Relaxed structures: amorphous SiO2/HfO2 with an oxide layer of 75% Po and 25% Sr

Each slab has the added oxide between SiO2 below and HfO2 above. Learned potentials melted, quenched and relaxed it. DFT then relaxed only its middle, for up to 12 steps.

A slab (Hf24O110Po6Si24Sr2), relaxed in r2SCAN:
166
Lattice="10.5 0 0 0 10.5 0 0 0 29" pbc="T T F"
O 6.755 5.609 5.017
O 3.919 6.022 5.007
O 9.316 6.219 5.024
O 10.026 8.776 5.023
O 8.464 3.611 5.191
O 1.366 6.71 5.189
O 8.96 0.891 5.406
Si 8.218 5.173 5.59
Si 10.4 7.28 5.591
O 2.693 2.35 5.704
Si 5.292 5.45 5.69
O 5.055 3.831 5.758
O 0.951 0.298 5.871
Si 9.948 10.167 5.873
Si 2.692 6.386 6.041
Si 8.991 2.382 6.11
O 4.995 1.237 6.398
Si 4.161 2.634 6.375
O 0.071 2.704 6.383
Si 1.38 1.749 6.469
O 3.12 7.67 6.935
O 5.299 9.043 7.009
O 2.547 5.173 7.134
O 5.401 6.365 7.057
O 8.339 5.241 7.209
O 10.437 7.407 7.222
O 9.418 9.768 7.372
Si 5.199 0.071 7.524
O 8.08 2.36 7.464
Si 4.609 7.704 7.592
O 3.86 3.095 7.898
O 1.715 1.569 8.033
O 6.625 0.3 8.232
Si 9.597 8.398 8.222
O 3.906 0.121 8.502
Si 3.162 4.442 8.462
O 8.208 7.57 8.491
Si 8.342 5.941 8.65
Si 7.419 1.629 8.747
Si 2.437 0.474 9.034
O 1.891 9.428 9.13
O 4.178 7.855 9.157
O 4.539 4.913 9.257
O 6.418 2.764 9.426
O 9.801 5.703 9.374
O 1.643 6.779 9.384
O 1.934 4.337 9.516
O 7.131 5.324 9.494
Si 2.581 8.039 9.669
O 9.808 9.029 9.707
O 8.519 1.011 9.786
Si 5.95 4.298 9.817
Si 0.761 5.425 10.17
O 2.389 1.209 10.456
Si 8.939 10.083 10.608
O 7.562 9.403 11.129
O 0.087 4.154 11.161
O 2.852 8.16 11.3
Po 0.247 2.045 11.363
O 5.708 4.333 11.448
O 1.019 6.272 11.68
O 5.852 7.011 11.696
O 9.928 0.096 11.752
Po 5.678 9.101 11.769
Po 3.766 2.266 12.037
O 3.527 5.691 12.013
O 4.854 0.65 12.059
Si 5.136 5.684 12.211
Si 2.416 6.878 12.239
O 1.783 1.915 12.767
O 9.587 2.483 13.085
Sr 10.136 5.143 13.427
O 6.168 9.159 13.692
O 5.353 5.486 13.812
O 8.025 5.989 13.76
O 2.381 7.304 13.772
O 3.916 2.584 14.044
Si 9.357 1.654 14.484
O 8.809 0.128 14.569
O 1.583 4.334 14.625
Si 6.752 5.867 14.629
Hf 1.999 2.542 14.854
O 0.307 1.487 15.232
O 0.228 8.252 15.217
Si 5.802 8.81 15.259
O 8.451 2.7 15.37
O 6.34 7.245 15.494
O 4.2 8.768 15.457
Hf 2.298 8.148 15.599
Sr 3.955 4.839 15.909
O 6.688 4.813 15.869
Po 9.956 9.801 16.187
O 6.618 9.738 16.28
O 2.622 2.807 16.714
O 1.806 9.849 16.68
O 2.494 6.636 16.835
Po 7.3 2.732 17.049
Po 7.242 6.265 17.707
O 8.797 8.654 17.729
O 8.351 1.154 17.888
O 8.271 4.277 17.983
O 5.545 5.171 18.122
O 5.755 1.019 18.214
O 0.404 1.188 18.301
O 0.418 4.649 18.288
Hf 7.055 9.928 18.28
Hf 1.609 2.908 18.431
O 6.12 8.057 18.393
O 0.872 8.156 18.553
Hf 1.731 6.229 18.703
Hf 1.774 10.133 18.688
O 2.907 4.397 18.946
O 2.794 1.465 19.246
O 3.558 9.579 19.31
O 8.539 6.431 19.465
Hf 9.705 8.207 19.727
Hf 4.65 1.069 19.817
Hf 9.525 4.536 19.833
O 3.365 6.692 19.759
Hf 9.515 1.222 19.856
Hf 4.621 4.819 19.881
Hf 4.789 8.102 19.918
O 8.487 9.918 19.884
O 8.471 2.864 20.117
O 0.512 2.949 20.302
O 5.354 2.951 20.266
O 0.433 6.36 20.339
O 5.86 9.915 20.323
O 0.52 9.956 20.325
O 5.831 6.375 20.441
O 4.563 1.166 21.988
O 9.813 1.171 21.985
O 4.567 4.666 21.988
O 9.816 4.672 21.987
O 4.569 8.172 21.99
O 9.82 8.164 21.988
O 1.838 1.165 22.181
O 7.088 1.167 22.184
O 1.842 4.666 22.183
O 7.092 4.668 22.182
O 1.847 8.165 22.182
O 7.094 8.165 22.183
Hf 0.724 2.917 22.468
Hf 5.974 2.917 22.471
Hf 0.726 6.417 22.472
Hf 5.978 6.416 22.472
Hf 0.727 9.914 22.468
Hf 5.975 9.915 22.473
Hf 3.309 1.165 23.57
Hf 8.559 1.167 23.569
Hf 3.309 4.664 23.572
Hf 8.561 4.667 23.571
Hf 3.313 8.165 23.573
Hf 8.563 8.165 23.572
O 4.601 2.916 23.94
O 9.851 2.919 23.938
O 4.604 6.414 23.941
O 9.855 6.416 23.943
O 4.604 9.917 23.945
O 9.853 9.918 23.936
O 2.16 2.914 23.998
O 7.411 2.918 23.999
O 2.163 6.416 24.001
O 7.414 6.416 24.001
O 2.162 9.914 23.997
O 7.413 9.915 23.998

A slab (Hf24O110Po6Si24Sr2), relaxed in r2SCAN:
166
Lattice="10.5 0 0 0 10.5 0 0 0 29" pbc="T T F"
O 9.346 1.275 5.14
O 10.116 6.56 5.125
O 10.09 9.16 5.056
O 9.196 4.045 5.271
O 2.081 8.043 5.365
Si 0.441 7.893 5.637
O 7.469 5.895 5.806
Si 9.2 10.285 5.831
Si 9.087 5.543 5.916
O 7.614 9.796 5.928
O 4.703 9.292 5.955
O 5.853 1.203 6.122
Si 9.341 2.633 6.06
O 4.55 5.86 6.112
Si 3.198 8.731 6.437
Si 6.062 10.117 6.467
O 5.995 3.833 6.583
Si 6.083 5.442 6.579
O 8.076 2.392 7.04
O 0.166 2.857 6.963
O 2.293 9.936 7.031
Si 6.465 2.39 7.065
O 10.027 10.475 7.237
Si 3.392 6.002 7.313
O 0.282 7.858 7.278
O 1.754 5.787 7.38
O 9.614 5.577 7.493
O 3.493 7.612 7.59
Si 1.002 10.329 7.931
O 6.267 6.156 8.022
Si 0.398 6.431 8.089
O 6.15 9.936 8.083
O 3.85 4.76 8.283
O 1.461 1.271 8.512
Si 0.568 2.601 8.505
O 6.029 2.026 8.582
O 1.407 3.839 9.051
Si 6.324 0.582 9.246
O 1.053 9.432 9.302
O 9.774 2.291 9.39
Si 2.976 3.952 9.396
O 3.61 2.476 9.494
Si 6.721 6.191 9.589
O 0.286 6.654 9.668
O 8.115 7.019 9.652
O 7.78 0.575 9.904
O 7.007 4.74 10.31
O 5.194 0.524 10.419
O 5.55 6.92 10.447
Si 8.969 1.49 10.528
Si 9.422 6.84 10.595
Si 4.066 1.647 10.804
O 2.958 4.651 10.848
Po 2.61 9.241 10.774
O 9.876 0.425 11.332
O 2.868 0.737 11.405
O 8.419 2.736 11.412
O 9.291 5.404 11.365
Si 8.05 4.335 11.53
O 9.515 8.167 11.496
O 4.59 2.822 11.82
Si 5.072 6.997 12.023
O 3.833 8.033 12.134
Si 3.751 4.22 12.184
O 1.254 9.203 12.209
Si 10.113 9.529 12.181
O 4.685 5.471 12.527
O 7.535 4.456 13.04
O 6.314 7.422 12.96
O 2.81 3.859 13.441
O 9.709 9.784 13.685
Po 6.387 3.083 14.123
O 7.908 1.689 14.271
Po 10.131 2.268 14.517
O 1.667 1.727 14.631
O 4.288 1.95 14.578
Si 6.487 7.232 14.605
Si 2.914 2.795 14.736
O 7.89 6.479 14.9
O 5.203 6.484 15.229
O 6.471 8.767 15.229
O 0.78 6.467 15.264
Sr 0.752 9.08 15.455
Po 3.075 6.266 15.666
Sr 4.384 10.295 15.652
O 9.895 3.746 15.845
Po 8.026 10.346 15.771
O 2.888 8.256 15.906
O 9.9 0.977 16.008
O 6.584 3.721 15.952
Hf 9.487 6.073 16.005
O 2.867 3.698 16.066
O 6.391 0.852 16.469
O 9.344 8.035 16.564
Hf 6.035 2.615 17.645
O 3.476 6.37 17.617
O 4.202 1.61 17.662
O 8.921 5.167 17.737
O 1.083 1.934 17.909
O 8.317 10.066 17.939
O 8.041 2.422 18.119
Hf 9.954 3.209 18.149
O 1.112 4.451 18.061
O 0.916 7.17 18.067
O 4.313 9.547 18.084
O 1.051 9.641 18.059
Hf 2.748 3.143 18.183
O 4.676 4.046 18.184
Po 6.277 8.575 18.203
Hf 2.671 8.249 18.45
Hf 9.808 8.364 18.578
O 7.896 7.489 18.827
O 5.303 7.319 19.369
Hf 4.378 0.543 19.526
Hf 1.046 0.584 19.527
O 6.126 1.674 19.518
Hf 4.477 5.54 19.54
Hf 8.07 0.832 19.577
Hf 8.215 5.663 19.617
Hf 1.071 5.781 19.591
O 9.854 1.764 19.71
O 2.783 1.73 19.78
O 2.735 6.91 19.944
O 6.402 9.734 19.898
O 9.789 4.332 19.994
O 2.781 4.354 19.985
O 6.411 4.741 19.984
O 9.891 6.905 20.017
O 2.745 9.678 20.045
O 9.78 9.773 20.055
O 1.055 0.335 21.691
O 4.566 0.329 21.696
O 8.066 0.334 21.693
O 1.05 5.582 21.689
O 4.566 5.579 21.691
O 8.054 5.585 21.692
O 1.055 3.059 21.882
O 4.558 3.053 21.88
O 8.056 3.058 21.884
O 1.061 8.309 21.878
O 4.563 8.306 21.884
O 8.062 8.307 21.889
Hf 2.807 4.172 22.17
Hf 6.307 4.176 22.174
Hf 9.804 4.177 22.173
Hf 2.812 9.425 22.175
Hf 6.314 9.425 22.178
Hf 9.811 9.429 22.175
Hf 1.056 1.592 23.274
Hf 4.559 1.591 23.275
Hf 8.058 1.591 23.275
Hf 1.058 6.842 23.269
Hf 4.56 6.839 23.272
Hf 8.06 6.839 23.276
O 2.808 0.3 23.642
O 6.315 0.301 23.647
O 9.811 0.301 23.649
O 2.808 5.549 23.634
O 6.309 5.55 23.648
O 9.805 5.551 23.644
O 2.807 2.741 23.7
O 6.304 2.742 23.704
O 9.806 2.743 23.702
O 2.808 7.989 23.7
O 6.308 7.991 23.706
O 9.814 7.992 23.702

A slab (Hf24O110Po6Si24Sr2), relaxed in r2SCAN:
166
Lattice="10.5 0 0 0 10.5 0 0 0 29" pbc="T T F"
O 8.869 8.301 5.165
O 10.175 5.834 5.286
O 0.759 0.532 5.423
O 6.502 7.397 5.412
O 6.655 10.052 5.415
O 0.396 3.266 5.468
O 6.299 2.237 5.551
O 8.28 4 5.566
O 0.887 8.255 5.727
Si 7.415 8.677 5.809
Si 10.03 7.358 5.853
Si 9.808 4.388 5.961
O 5.803 4.938 5.964
Si 6.811 3.659 6.158
Si 0.844 1.93 6.273
Si 6.358 0.833 6.396
Si 0.954 9.727 6.408
Si 6.037 6.415 6.607
O 2.39 1.992 6.836
O 4.859 0.7 7.112
O 2.43 9.941 7.076
O 4.779 7.23 7.249
O 7.738 0.859 7.295
O 9.678 7.114 7.416
O 10.159 9.803 7.43
Si 3.263 0.778 7.547
O 10.222 1.77 7.473
O 7.6 8.695 7.452
O 9.866 4.404 7.575
O 6.827 3.411 7.755
O 7.197 6.24 7.766
Si 9.21 0.554 7.942
Si 8.287 7.394 8.184
O 2.878 5.903 8.317
O 4.265 3.652 8.573
Si 3.914 7.117 8.592
O 1.661 3.748 8.93
Si 5.83 3.413 9.026
Si 0.097 4.189 8.98
O 3.125 1.006 9.122
Si 3.041 4.514 9.121
O 2.991 8.289 9.225
O 8.958 0.36 9.534
O 0.068 5.6 9.726
O 5.021 6.827 9.75
O 8.633 7.427 9.744
O 5.912 2.034 9.825
O 9.979 3.058 9.954
O 6.186 4.569 10.109
Si 9.955 6.862 10.506
Si 2.805 0.838 10.677
O 3.563 4.856 10.678
O 0.697 7.857 10.658
Si 2.259 8.352 10.715
Si 5.101 5.575 10.757
O 2.116 9.941 11.013
Si 8.649 0.203 11.166
O 1.718 1.975 11.213
Si 0.145 2.491 11.328
Si 5.787 1.558 11.381
O 7.064 0.571 11.52
O 4.249 0.874 11.453
O 3.044 7.524 11.824
O 8.967 9.314 11.822
O 9.64 1.367 11.858
O 9.47 6.226 11.935
O 0.227 3.829 12.325
O 5.492 5.97 12.254
O 5.682 2.676 12.53
O 8.161 4.025 12.918
Si 9.532 4.858 12.862
Sr 2.425 5.502 13.005
Po 5.232 7.784 13.327
Sr 9.339 8.19 13.827
O 2.2 9.704 13.939
Po 3.116 1.059 14.129
Po 6.638 3.679 14.249
O 9.988 5.512 14.244
O 6.953 7.545 14.267
O 4.768 10.375 14.517
O 4.328 6.563 14.565
O 1.706 7.205 14.705
O 7.145 1.87 14.926
Si 1.852 8.768 15.211
O 2.658 4.379 15.261
O 1.619 1.481 15.512
O 4.092 2.054 15.742
O 0.418 9.214 15.819
O 7.814 4.378 15.873
Hf 5.807 0.758 16.067
Hf 9.654 5.322 16.249
O 9.041 7.413 16.212
O 7.066 9.652 16.209
O 0.202 3.621 16.331
Po 2.781 6.094 16.307
O 3.051 8.714 16.319
Po 9.921 1.673 16.526
Po 7.004 7.752 16.781
Hf 2.46 2.859 16.907
O 0.801 6.438 17.181
O 6 2.189 17.543
Hf 10.213 8.645 17.693
O 4.92 10.456 17.746
O 9.267 10.449 17.775
O 0.882 1.842 17.949
O 2.325 4.609 17.886
O 5.395 4.987 17.861
O 8.717 2.455 18.02
O 8.613 5.265 18.012
Hf 7.053 3.859 18.221
Hf 3.594 9.019 18.25
O 1.567 9.617 18.335
O 5.37 7.837 18.371
O 8.215 8.034 18.496
O 3.28 2.021 18.686
O 3.059 7.21 18.944
Hf 5.215 1.287 19.313
Hf 1.573 5.881 19.373
Hf 4.947 6.118 19.418
O 0.072 7.49 19.366
Hf 1.69 0.756 19.467
Hf 8.463 1.003 19.496
Hf 8.842 6.414 19.611
O 6.861 2.562 19.8
O 6.903 5.362 19.936
O 6.83 10.464 19.881
O 10.348 5.019 20.03
O 3.507 10.28 19.957
O 10.305 0.229 20.07
O 3.368 5.039 20.101
O 1.617 1.086 21.63
O 5.12 1.081 21.629
O 8.625 1.085 21.633
O 1.621 6.337 21.642
O 5.123 6.332 21.638
O 8.628 6.334 21.637
O 1.624 3.809 21.837
O 5.12 3.805 21.827
O 8.625 3.808 21.832
O 1.625 9.056 21.829
O 5.126 9.054 21.823
O 8.629 9.057 21.827
Hf 3.373 4.923 22.125
Hf 6.873 4.922 22.118
Hf 10.375 4.925 22.126
Hf 3.375 10.171 22.109
Hf 6.877 10.172 22.113
Hf 10.376 10.176 22.115
Hf 1.622 2.334 23.219
Hf 5.121 2.334 23.215
Hf 8.623 2.336 23.219
Hf 1.625 7.59 23.224
Hf 5.126 7.588 23.219
Hf 8.627 7.588 23.22
O 3.371 1.04 23.58
O 6.872 1.041 23.585
O 10.373 1.043 23.59
O 6.869 3.482 23.642
O 3.375 6.295 23.596
O 6.878 6.292 23.59
O 10.374 6.295 23.599
O 3.378 8.737 23.643
O 6.876 8.734 23.641
O 10.376 8.739 23.647
O 3.374 3.482 23.652
O 10.372 3.485 23.652

A slab (Hf24O110Po6Si24Sr2), relaxed in r2SCAN:
166
Lattice="10.5 0 0 0 10.5 0 0 0 29" pbc="T T F"
O 4.819 0.511 5.079
O 2.461 5.691 5.243
O 5.513 8.206 5.231
O 1.726 8.403 5.346
O 7.354 10.024 5.347
O 10.147 10.12 5.319
O 2.208 0.648 5.407
O 3.628 3.132 5.433
O 5.112 5.533 5.42
O 7.657 6.452 5.384
O 10.402 6.494 5.613
Si 5.764 9.775 5.674
Si 3.611 1.467 5.756
Si 3.704 4.766 5.846
Si 6.106 6.777 5.823
Si 1.202 9.896 5.826
Si 1.471 6.856 5.88
Si 8.765 9.824 6.164
Si 8.962 6.721 6.355
O 8.879 8.307 6.76
O 5.441 9.821 7.281
O 8.666 0.412 7.353
O 3.866 1.414 7.356
O 6.324 6.992 7.428
O 1.096 9.805 7.43
O 8.414 3.063 7.501
O 3.632 4.993 7.466
O 1.766 6.825 7.489
O 8.94 5.704 7.635
Si 5.03 0.634 8.173
O 6.371 1.542 8.223
Si 7.987 1.631 8.15
Si 3.048 6.274 8.311
Si 8.961 4.293 8.431
O 4.09 7.516 8.509
O 0.847 1.488 8.705
O 0.04 3.918 8.792
Si 5.639 7.111 8.855
Si 1.042 10.403 8.928
O 5.571 5.614 9.483
O 8.919 1.832 9.562
Si 10.462 2.439 9.629
O 4.819 10.487 9.607
O 7.97 4.432 9.718
O 2.416 5.883 9.767
O 6.583 8.012 9.777
O 10.303 9.735 9.755
O 2.328 10.222 9.844
Po 0.52 6.269 10.274
Si 6.587 4.889 10.531
Si 3.622 0.272 10.68
O 3.744 1.896 10.76
O 0.645 2.685 11.066
O 8.808 8.117 11.141
O 5.682 3.741 11.216
Si 10.135 9.055 11.232
Si 7.224 7.678 11.258
O 0.876 7.937 11.325
O 7.175 6.061 11.487
Si 4.301 3.014 11.821
O 2.99 4.022 11.787
O 0.615 5.145 11.889
Si 1.439 3.697 12.102
O 3.748 10.047 12.065
O 6.264 8.354 12.312
O 10.483 10.069 12.458
O 8.046 10.357 12.636
Po 6.011 10.196 13.19
O 4.573 2.406 13.252
Si 9.329 0.206 13.533
O 1.208 3.332 13.616
O 9.469 1.768 13.862
Sr 2.139 9.381 13.917
O 9.431 7.372 13.998
O 1.947 6.73 14.308
O 8.438 4.416 14.445
O 4.467 9.151 14.454
O 6.717 1.583 14.593
Po 0.165 5.885 14.635
O 6.913 9.116 14.811
O 1.857 1.09 14.971
O 9.629 9.957 14.976
Si 1.601 2.653 15.114
Po 8.32 2.724 15.354
Po 4.694 2.036 15.522
O 3.019 3.416 15.504
Si 5.501 8.93 15.698
Sr 3.783 5.69 15.761
Po 8.8 8.323 15.878
O 0.473 3.34 16.084
O 5.756 3.626 16.174
O 0.094 7.166 16.266
O 5.458 7.453 16.319
O 5.433 10.354 16.461
O 9.696 9.034 17.761
O 4.507 1.904 17.888
O 1.881 5.462 17.942
O 9.763 1.796 18.005
O 4.558 5.403 18.03
O 1.767 1.785 18.095
O 7.01 1.871 18.138
O 9.853 5.296 18.066
O 7.065 5.387 18.139
O 7.086 8.837 18.053
O 1.712 8.868 18.136
Hf 0.461 3.544 18.264
Hf 0.55 7.045 18.348
O 4.576 8.861 18.311
Hf 0.512 0.141 18.44
Hf 5.793 3.671 18.361
Hf 5.697 0.139 18.466
Hf 5.722 7.125 18.467
Hf 8.405 1.849 19.599
Hf 3.131 1.91 19.572
Hf 8.444 5.339 19.594
Hf 3.143 5.358 19.579
Hf 3.113 8.859 19.643
Hf 8.374 8.879 19.603
O 9.545 7.185 19.697
O 9.568 0.064 19.85
O 4.303 3.607 19.781
O 9.544 3.556 19.791
O 4.239 0.222 19.868
O 4.262 7.058 19.915
O 1.743 3.645 19.957
O 7.035 3.623 20.05
O 1.75 7.073 20.042
O 1.734 0.117 20.067
O 7.028 0.078 20.065
O 7.032 7.157 20.077
O 2.906 1.862 21.72
O 8.158 1.862 21.738
O 2.901 5.36 21.719
O 8.153 5.366 21.737
O 2.907 8.875 21.721
O 8.162 8.872 21.738
O 0.376 1.862 21.924
O 5.632 1.864 21.93
O 0.373 5.361 21.921
O 5.628 5.366 21.924
O 0.379 8.864 21.926
O 5.633 8.867 21.929
Hf 1.493 0.114 22.206
Hf 6.748 0.115 22.223
Hf 1.489 3.612 22.203
Hf 6.743 3.615 22.22
Hf 1.488 7.113 22.202
Hf 6.743 7.115 22.221
Hf 4.153 1.863 23.311
Hf 9.41 1.86 23.32
Hf 4.152 5.363 23.308
Hf 9.407 5.36 23.32
Hf 4.155 8.867 23.309
Hf 9.412 8.862 23.321
O 0.059 0.111 23.741
O 2.862 0.119 23.681
O 5.302 0.114 23.743
O 8.116 0.114 23.699
O 0.055 3.611 23.738
O 2.858 3.615 23.677
O 5.298 3.617 23.738
O 8.112 3.613 23.694
O 0.055 7.108 23.736
O 2.859 7.116 23.671
O 5.298 7.114 23.739
O 8.113 7.115 23.694

A slab (Hf24O110Po6Si24Sr2), relaxed in r2SCAN:
166
Lattice="10.5 0 0 0 10.5 0 0 0 29" pbc="T T F"
O 3.032 5.545 5.044
O 3.666 2.724 5.121
O 1.016 7.548 5.079
O 8.821 7.913 5.346
O 10.329 9.98 5.27
O 4.324 0.111 5.506
O 6.169 8.656 5.469
O 1.853 0.997 5.652
O 6.963 6.157 5.709
Si 2.386 6.914 5.726
O 3.54 8.05 5.707
Si 10.304 8.427 5.748
O 9.912 2.078 5.766
Si 3.625 4.202 5.811
Si 3.38 1.358 5.973
Si 7.364 7.682 6.013
Si 0.332 0.782 6.088
Si 4.714 9.126 6.05
O 7.902 3.769 6.198
O 5.187 4.408 6.178
O 10.488 4.592 6.489
Si 9.413 3.357 6.633
Si 6.7 4.818 6.555
O 2.556 3.998 7.034
O 1.871 6.428 7.21
Si 1.29 4.928 7.446
O 10.494 8.426 7.378
O 3.558 1.579 7.58
O 7.48 7.823 7.612
O 0.295 0.471 7.691
O 4.841 9.188 7.652
O 9.469 2.91 8.194
O 6.757 5.049 8.167
Si 10.331 9.633 8.467
O 4.723 3.605 8.794
Si 3.899 2.226 9.011
O 0.814 4.554 8.953
Si 7.525 8.659 8.971
O 8.89 9.518 9.127
Si 4.984 9.938 9.106
O 6.595 9.947 9.206
Si 6.124 4.196 9.394
Si 9.935 3.833 9.501
O 4.723 0.952 9.582
O 0.833 9.226 9.709
O 7.076 3.034 9.886
O 2.671 2.505 9.993
O 9.102 5.121 10.094
O 7.14 7.623 10.101
O 4.278 8.97 10.146
Po 8.182 1.401 10.64
O 5.855 5.282 10.567
O 9.821 2.731 10.68
O 10.27 7.197 11.142
Si 0.952 8.32 11.072
Si 6.45 6.644 11.172
O 2.441 7.668 11.296
Si 9.3 5.934 11.494
Si 2.365 2.485 11.596
Si 3.919 8.357 11.598
O 1.386 1.21 11.822
O 1.695 3.942 11.903
O 5.177 7.322 11.915
O 9.355 0.415 12.011
O 7.794 6.325 12.082
O 6.884 1.431 12.168
O 0.748 9.245 12.386
O 3.649 2.219 12.532
Si 0.317 0.315 12.652
O 9.946 5.05 12.681
O 3.814 9.375 12.819
Si 0.905 4.514 13.204
Si 6.964 1.391 13.815
Po 3.434 0.663 14.038
O 1.67 5.73 13.95
O 0.5 0.563 14.226
O 5.442 0.895 14.339
O 7.131 2.924 14.343
O 0.866 3.266 14.253
O 8.035 0.459 14.543
Po 6.269 5.095 14.513
Po 1.707 7.752 14.678
O 4.543 4.114 15.031
O 6.011 7.099 15.038
Po 9.915 2.258 15.464
Sr 8.228 8.67 15.489
O 0.026 7.657 15.62
O 3.333 9.627 15.736
O 3.403 1.843 16.029
O 2.983 6.941 15.991
Sr 2.351 4.493 16.224
Po 5.367 2.569 16.335
O 10.046 4.13 16.375
O 6.769 4.677 16.352
Hf 4.78 8.046 16.394
O 6.274 9.415 16.595
O 0.409 1.192 16.889
Hf 3.048 0.103 17.648
O 5.109 6.683 17.822
O 4.969 1.069 17.976
O 4.857 3.708 17.973
O 8.21 6.354 18.029
O 8.525 9.095 18.032
O 8.252 1.099 18.078
O 4.314 9.084 18.155
O 1.363 9.459 18.165
O 1.234 4.207 18.293
Hf 9.814 4.978 18.256
Hf 10.038 0.002 18.415
O 8.133 3.805 18.352
Hf 6.506 5.268 18.44
Hf 6.652 10.367 18.362
O 2.706 1.567 19.003
O 10.296 6.795 19.285
O 2.892 6.796 19.474
Hf 8.374 7.738 19.565
O 10.193 1.548 19.667
Hf 4.729 2.54 19.711
Hf 1.357 2.92 19.73
Hf 4.6 7.73 19.708
Hf 1.407 8.049 19.747
Hf 8.284 2.449 19.773
O 6.507 1.504 19.862
O 6.535 6.766 19.868
O 6.605 9.232 19.98
O 6.296 4.019 20.096
O 9.951 4.013 20.11
O 10.015 9.246 20.109
O 3.131 3.759 20.221
O 3.058 9.223 20.216
O 1.272 0.509 21.728
O 4.779 0.511 21.723
O 8.282 0.505 21.732
O 1.268 5.756 21.729
O 4.778 5.756 21.725
O 8.274 5.755 21.728
O 1.272 3.232 21.917
O 4.775 3.235 21.918
O 8.273 3.228 21.918
O 1.277 8.484 21.92
O 4.78 8.486 21.908
O 8.283 8.481 21.92
Hf 3.023 4.352 22.21
Hf 6.526 4.352 22.212
Hf 10.022 4.351 22.21
Hf 3.03 9.603 22.206
Hf 6.533 9.604 22.207
Hf 10.029 9.604 22.218
Hf 1.275 1.767 23.309
Hf 4.777 1.769 23.307
Hf 8.275 1.767 23.313
Hf 1.273 7.018 23.309
Hf 4.776 7.021 23.302
Hf 8.275 7.016 23.31
O 3.031 0.479 23.674
O 6.527 0.48 23.676
O 10.03 0.478 23.689
O 3.024 2.92 23.737
O 6.524 2.921 23.741
O 10.023 2.919 23.738
O 3.024 5.731 23.674
O 6.527 5.73 23.68
O 10.024 5.727 23.68
O 3.03 8.17 23.731
O 6.524 8.171 23.732
O 10.026 8.169 23.745
